Crystal record: EuLaZn3In (P3m1)

EuLaZn3In was derived from BaLaZn4 (P6/mmm; itself a constructed crystal) by replacing 25% of the Zn by In in an ordered pattern, then replacing Ba by Eu.

We optimised the atoms and lattice with plane-wave PBEsol, keeping the symmetry. For comparison we relaxed it with the hybrid HSE06 and the machine-learned potential MACE-MPA-0.

Computing times, on virtual CPUs of a shared AMD EPYC server
Method | k-points | One run
PBEsol | 9×9×5 | 78 s on 1 CPU
r2SCAN | 9×9×5 | 2.6 min on 1 CPU
HSE03 | 7×7×4 | 62 s on 8 CPUs
HSE06 | 7×7×4 | 73 s on 8 CPUs
MACE-MPA-0 | n/a | under 1 s on 1 CPU
One run is the wall time to compute the 6-atom cell from scratch, at fixed geometry with those k-points, plus any analysis of its bands, orbitals and charges, which differs between methods.

A machine-learned potential finds that this structure, once disturbed, distorts and gains at least 16 meV per atom. PBEsol: Without U the 4f levels lie too near the Fermi level. HSE06: An open 4f shell can settle in one of several states, which need not be the lowest. HSE06 tends to make a metal's bands too wide and its moments too large, so a GGA is often nearer to measurement. Bulk EuLaZn3In was computed with parallel spins. At its relaxed geometry under PBEsol, the lower of two antiparallel starts ends within 15 meV per magnetic atom, so the true order is left open.

data_EuLaZn3In
_symmetry_space_group_name_H-M 'P3m1'
_symmetry_Int_Tables_number 156
_cell_length_a 4.653
_cell_length_b 4.653
_cell_length_c 7.361
_cell_angle_alpha 90
_cell_angle_beta 90
_cell_angle_gamma 120
loop_
_atom_site_label
_atom_site_fract_x
_atom_site_fract_y
_atom_site_fract_z
In1 0.3333 0.6667 0.2464
Zn1 0.6667 0.3333 0.7412
Zn2 0.6667 0.3333 0.2666
Zn3 0.3333 0.6667 0.7495
Eu1 0 0 0.9831
La1 0 0 0.5131

Property | PBEsol | HSE06 | MACE-MPA-0
Formation energy (eV/atom) | −0.357 | −0.404 | −0.379
Spin moment per atom (μB) | 1.20 | 1.23 | n/a
Volume per atom (Å³) | 23.00 | 25.80 | 24.47
Bulk modulus (GPa) | 41 | 41 | 40

It has no band gap in PBEsol. It has none in HSE03 or HSE06 either.

At 0 K, PBEsol finds no imaginary vibration at the zone centre, though MACE-MPA-0 finds it unstable, with imaginary vibration in a supercell of 48 atoms (down to 33i cm⁻¹).